Relaxed point defects in HfTeSe4 (P2/m)

Each is one defect in a periodic cell, named by the atoms that it adds and removes. Nearby atoms may have rearranged, and its site needn't be the most stable one. Unless it was free, the lattice is the bulk crystal's, which may come from another functional.

One interstitial Te atom (Hf8Se32Te9, charge +6), relaxed in r2SCAN+rVV10:
49
Lattice="-6.1076 7.6727 -6.7721 -6.1076 -7.6727 -6.7721 -6.2314 7.6727 6.8096" pbc="T T T"
Se -10.756 0.03 -11.406
Te -12.524 1.794 -10.156
Se -13.946 3.891 -8.835
Se -10.581 2.135 -8
Se -10.658 5.754 -7.814
Hf -6.373 -3.906 -6.806
Hf -6.386 0.079 -6.811
Hf -11.993 0.46 -6.76
Hf -6.264 3.836 -6.82
Hf -12.137 3.912 -6.717
Hf -12.147 7.585 -6.716
Se -13.789 1.967 -5.768
Se -7.872 1.973 -5.707
Se -13.92 5.745 -5.685
Se -7.763 -1.919 -5.62
Se -7.766 5.752 -5.631
Se -4.574 0.177 -4.656
Se -4.59 -4.015 -4.639
Se -4.658 3.798 -4.63
Se -10.618 0.164 -4.493
Se -10.744 3.876 -4.489
Se -10.749 7.631 -4.491
Te -12.523 5.752 -3.52
Te -6.145 5.756 -3.499
Te -6.431 2.031 -3.377
Te -12.334 1.906 -3.324
Te -12.346 9.595 -3.322
Te -6.464 -1.917 -3.235
Se -13.94 11.612 -2.235
Se -7.851 -0.061 -2.058
Se -14.078 3.842 -2.126
Se -7.731 3.801 -2.106
Se -14.088 7.652 -2.127
Se -7.727 7.705 -2.098
Se -4.483 1.698 -1.23
Se -10.931 1.949 -1.004
Se -10.85 5.761 -1.016
Se -10.936 9.559 -1.01
Se -10.838 13.423 -0.982
Se -4.76 5.748 -0.763
Hf -0.153 -0.002 -0.05
Hf -5.892 3.367 0.017
Se -6.92 5.752 0.567
Se -7.692 1.861 1.004
Se -1.757 1.863 1.066
Te -9.734 5.751 1.28
Se -4.523 3.664 2.282
Te -6.024 5.758 3.484
Se -7.834 7.573 4.537
